Relaxed structures from a DFT study of the reaction Si2H6* + Br* → SiH3SiH2* + HBr* on Si-terminated C54-TiSi2(111) precovered with 8.8 Br per nm²

They can include metastable forms and reference structures, such as a clean host or a free molecule. Learned potentials proposed many of the starting structures, and made any amorphous part.

A slab (Br12Si48Ti24), relaxed in rev-vdW-DF2 with the first 30 atoms held:
84
Lattice="11.8869 0 0 -3.2621 11.4608 0 0 0 25" pbc="T T F"
Si 0.07 2.651 6
Si 6.014 2.651 6
Si 2.945 6.471 6
Si 8.889 6.471 6
Si -0.123 10.292 6
Si 5.82 10.292 6
Si 3.042 1.896 6.934
Si 8.986 1.896 6.934
Si -0.026 5.716 6.934
Si 5.917 5.716 6.934
Si 2.849 9.536 6.934
Si 8.792 9.536 6.934
Ti 5.072 0.384 7.256
Ti 11.016 0.384 7.256
Ti 2.004 4.204 7.256
Ti 7.947 4.204 7.256
Ti -1.065 8.024 7.256
Ti 4.879 8.024 7.256
Ti -0.968 3.448 8.19
Ti 4.975 3.448 8.19
Ti 1.907 7.269 8.19
Ti 7.85 7.269 8.19
Ti -1.162 11.089 8.19
Ti 4.782 11.089 8.19
Si 1.062 1.936 8.512
Si 7.005 1.936 8.512
Si 3.937 5.757 8.512
Si 9.88 5.757 8.512
Si 0.868 9.577 8.512
Si 6.812 9.577 8.512
Si 3.982 1.202 9.442
Si 9.931 1.224 9.442
Si 0.861 5.033 9.436
Si 6.855 5.061 9.448
Si -2.135 8.851 9.415
Si 3.813 8.872 9.427
Si 2.846 3.494 9.667
Si -0.158 7.319 9.689
Si 5.797 7.302 9.714
Si 2.681 11.118 9.725
Si 8.644 11.074 9.659
Si 8.859 3.51 9.761
Si 2.964 6.578 10.505
Si 6.072 2.789 10.596
Si 8.872 6.552 10.611
Si -0.334 10.279 10.57
Si 5.658 10.299 10.608
Si 0.016 2.659 10.662
Ti 7.715 8.813 10.881
Ti 2.001 1.133 11.089
Ti 1.798 8.793 11.056
Ti 7.961 1.178 11.179
Ti 4.944 5.037 11.235
Ti -1.02 5 11.26
Ti 10.774 0.324 11.808
Si 4.007 2.632 11.842
Ti 4.73 0.229 11.945
Ti -1.105 8.098 11.918
Ti 1.98 4.139 12.036
Si 0.95 6.527 11.962
Ti 4.837 8.086 11.956
Si 3.672 10.396 12.046
Ti 7.9 4.203 12.114
Si 6.985 6.681 12.132
Si 9.925 2.685 12.186
Si -2.395 10.311 12.228
Si 3.182 6.324 12.856
Si 6.315 1.658 13.273
Si 9.51 6.178 13.278
Si 8.487 8.353 13.265
Br 0.818 9.389 13.412
Si 0.455 0.976 13.56
Br 0.043 4.136 13.61
Br 5.711 11.38 13.603
Br 5.86 4.274 13.709
Si 2.906 0.952 13.802
Br 8.954 3.256 14.413
Br 2.939 3.219 14.643
Br 4.353 7.772 14.55
Br 7.839 8.972 15.32
Br 6.39 1.255 15.513
Br -1.685 6.281 15.48
Br -0.189 1.254 15.734
Br -0.231 11.371 15.838
